Relaxed surfaces of Si3N4 (I-43d)

Miller indices refer to the conventional cell with roughly a = 6.4 Å. A slab's termination, or an adsorbate's site, needn't be the most stable one. Unless it was free, the lattice is the bulk crystal's, which may come from another functional.

A (321) slab (48 N and 36 Si atoms), relaxed in r2SCAN with the first 37 atoms held:
84
Lattice="5.5796 0 0 -1.8599 13.918 0 0 0 24.9124" pbc="T T F"
N -0.581 5.468 10.412
N 2.209 5.468 10.412
Si -0.465 7.208 10.412
Si 0.465 10.687 10.412
Si -0.465 13.545 10.627
N 0.814 12.365 10.735
Si 4.185 1.864 11.057
N 2.674 2.734 11.057
N 1.744 9.693 11.057
N -1.046 10.252 11.165
Si 2.325 12.8 11.488
N -0.116 2.92 11.596
Si -0.465 4.598 11.918
N -0.116 7.767 12.026
N 1.279 0.497 12.133
N 4.069 0.497 12.133
Si 1.395 2.237 12.133
Si 2.325 5.716 12.133
Si 1.395 8.575 12.349
N 2.674 7.394 12.456
N 3.603 4.722 12.779
Si -1.395 10.811 12.779
N 2.674 11.681 12.779
N 0.814 5.282 12.887
Si 4.185 7.829 13.21
N -0.116 11.868 13.317
Si -0.465 13.545 13.64
N 1.744 2.796 13.748
Si 4.185 0.746 13.855
N 1.279 9.444 13.855
N 4.069 9.444 13.855
Si 1.395 11.184 13.855
Si 3.255 3.604 14.071
N 4.533 2.423 14.178
Si 0.465 5.841 14.501
N 4.533 6.71 14.501
N 3.603 13.669 14.501
N -0.556 8.543 6.97
N -0.933 12.494 7.536
N 2.268 7.868 7.629
Si 3.664 8.808 7.808
Si 0.467 11.802 7.894
Si 0.729 8.642 7.987
N 1.873 12.791 8.002
Si 0.522 1.702 8.426
N 3.584 3.867 8.555
Si 3.419 12.037 8.566
N 0.627 10.336 8.705
N 3.293 10.307 8.678
Si 3.373 0.342 8.788
N 0.84 3.418 8.938
Si -0.57 4.309 9.164
N 1.81 0.694 9.289
Si 2.265 6.955 9.298
N 4.584 1.299 9.416
N 0.733 7.633 9.399
Si 2.361 3.871 9.706
N 3.663 7.942 9.763
Si 3.25 9.616 10.249
N 3.596 12.716 10.238
N 2.655 0.328 14.55
Si 0.457 2.871 14.863
N 1.552 6.926 15.135
N 0.412 4.44 15.544
Si 3.176 6.535 15.539
Si 1.519 8.669 15.465
N 1.682 11.733 15.452
N 3.262 4.615 15.606
Si 4.271 9.578 15.647
Si 3.124 12.643 15.91
N -1.413 11.278 16.021
N 3.131 8.375 16.142
Si 2.145 0.71 16.214
N 0.755 1.867 16.25
N 0.309 9.578 16.322
Si 0.244 11.523 16.404
N 3.258 1.874 16.705
Si 3.29 3.594 17.135
N 0.091 13.149 17.054
Si 4.85 1.504 17.162
Si 0.69 3.86 17.208
N 3.027 13.696 17.262
N 4.85 3.226 17.85
N 2.038 4.198 18.035
